Relaxed structures: SnSe2 on phosphorene

In the stack, the two sheets are strained by up to about 3% to share a cell.

The stack (P40Se24Sn12), relaxed in r2SCAN+rVV10:
76
Lattice="11.3651 0 0 3.8655 13.2844 0 0 0 22.6914" pbc="T T F"
P 5.335 0.234 7.012
P 11.015 0.236 7.023
P 5.103 2.416 7.023
P 10.781 2.417 7.019
P 1.563 2.889 7.008
P 7.25 2.887 7.028
P 7.014 5.069 7.015
P 12.689 5.072 6.988
P 3.472 5.548 6.971
P 9.159 5.546 7.013
P 3.232 7.731 6.962
P 8.921 7.725 7.004
P 5.38 8.208 6.951
P 11.065 8.207 7.006
P 5.139 10.393 6.968
P 10.826 10.39 7.012
P 7.287 10.868 6.973
P 12.97 10.867 7.021
P 12.734 13.048 7.021
P 7.053 13.052 7.001
P 6.055 7.744 9.039
P 2.503 0.23 9.092
P 8.173 0.23 9.108
P 2.254 2.421 9.095
P 7.941 2.42 9.116
P 4.402 2.904 9.102
P 10.094 2.895 9.106
P 4.152 5.091 9.06
P 9.859 5.082 9.1
P 6.301 5.564 9.087
P 12.012 5.551 9.075
P 11.773 7.732 9.085
P 2.56 8.195 9.054
P 8.206 8.207 9.077
P 7.966 10.387 9.059
P 13.683 10.377 9.097
P 4.469 10.848 9.064
P 10.117 10.854 9.092
P 4.219 13.035 9.104
P 9.886 13.04 9.097
Se 2.205 1.282 12.532
Se 5.999 1.291 12.514
Se 9.786 1.275 12.518
Se 4.124 4.599 12.533
Se 7.914 4.602 12.513
Se 11.694 4.59 12.528
Se 6.039 7.928 12.532
Se 9.829 7.921 12.515
Se 13.605 7.918 12.536
Se 11.742 11.243 12.516
Se 4.154 11.25 12.535
Se 7.952 11.259 12.522
Sn 0.304 0.175 14.121
Sn 4.103 0.175 14.111
Sn 7.887 0.173 14.101
Sn 2.221 3.49 14.118
Sn 6.019 3.491 14.107
Sn 9.796 3.49 14.105
Sn 4.138 6.813 14.117
Sn 7.932 6.813 14.106
Sn 11.707 6.814 14.114
Sn 6.054 10.141 14.115
Sn 9.843 10.138 14.103
Sn 13.62 10.14 14.12
Se 4.115 2.379 15.694
Se 7.903 2.382 15.691
Se 11.685 2.383 15.698
Se 2.236 5.701 15.694
Se 6.03 5.702 15.691
Se 9.813 5.704 15.694
Se 4.151 9.026 15.693
Se 7.945 9.028 15.689
Se 11.724 9.03 15.697
Se 6.066 12.345 15.695
Se 9.858 12.349 15.689
Se 13.636 12.351 15.699
